Relaxed structures: P4/nmm Bi2OS2(001) on P4/nmm NdOBr(001)

1 cell of Bi2OS2(001) on 1 of NdOBr(001), with [010] along [100]; the film is strained by +2.4% and +2.4% in the plane and −1.6% along its normal. The learned potential PET-MAD placed the film on the substrate, for up to three pairs of terminations. DFT then relaxed up to 6 Å on each side of the interface, with the rest of the substrate held and the rest of the film rigid, and the same atoms of each slab alone.

The interface (8 Bi, 6 Br, 6 Nd, 10 O and 8 S atoms), relaxed in r2SCAN+rVV10:
38
Lattice="4.0469 0 0 0 4.0469 0 0 0 61.44" pbc="T T F"
Br 2.022 0.003 6.7
Nd 0.001 2.024 8.328
O 0.004 0.002 9.566
O 2.028 2.025 9.564
Nd 2.025 0.002 10.806
Br 0 2.023 12.34
Br 2.023 0 14.452
Nd 0 2.023 15.966
O 0 0 17.146
O 2.023 2.023 17.146
Nd 2.023 0 18.326
Br 0 2.023 19.841
Br 2.023 0 21.952
Nd 4.044 2.024 23.474
O 4.043 0.001 24.652
O 2.02 2.024 24.652
Nd 2.02 0.001 25.834
Br 4.039 2.025 27.378
S 1.899 0.013 30.348
Bi 3.68 2.044 30.787
S 3.656 2.045 33.277
Bi 1.631 0.024 34.593
O 3.657 0.023 35.815
O 1.634 2.045 35.812
Bi 3.653 2.048 37.035
S 1.638 0.022 38.353
Bi 1.643 0.011 40.852
S 3.648 2.048 41.154
S 1.626 0.027 44.169
Bi 3.662 2.041 44.469
S 3.659 2.043 46.967
Bi 1.631 0.024 48.286
O 3.657 0.023 49.509
O 1.634 2.045 49.505
Bi 3.653 2.048 50.729
S 1.638 0.022 52.023
Bi 1.658 3.999 54.499
S 3.6 2.181 54.762

The strained slab of P4/nmm Bi2OS2(001) alone (8 Bi, 4 O and 8 S atoms), relaxed in r2SCAN+rVV10:
20
Lattice="4.0469 0 0 0 4.0469 0 0 0 38.4" pbc="T T F"
S 1.717 0.022 7.101
Bi 3.505 2.056 7.358
S 3.599 2.05 9.835
Bi 1.572 0.028 11.13
O 1.575 2.049 12.349
O 3.598 0.027 12.352
Bi 3.594 2.052 13.572
S 1.579 0.025 14.89
Bi 1.584 0.015 17.389
S 3.589 2.052 17.691
S 1.567 0.031 20.706
Bi 3.602 2.044 21.006
S 3.599 2.047 23.504
Bi 1.572 0.028 24.824
O 3.598 0.027 26.046
O 1.575 2.049 26.043
Bi 3.594 2.052 27.266
S 1.579 0.026 28.561
Bi 1.599 4.003 31.036
S 3.541 2.184 31.299
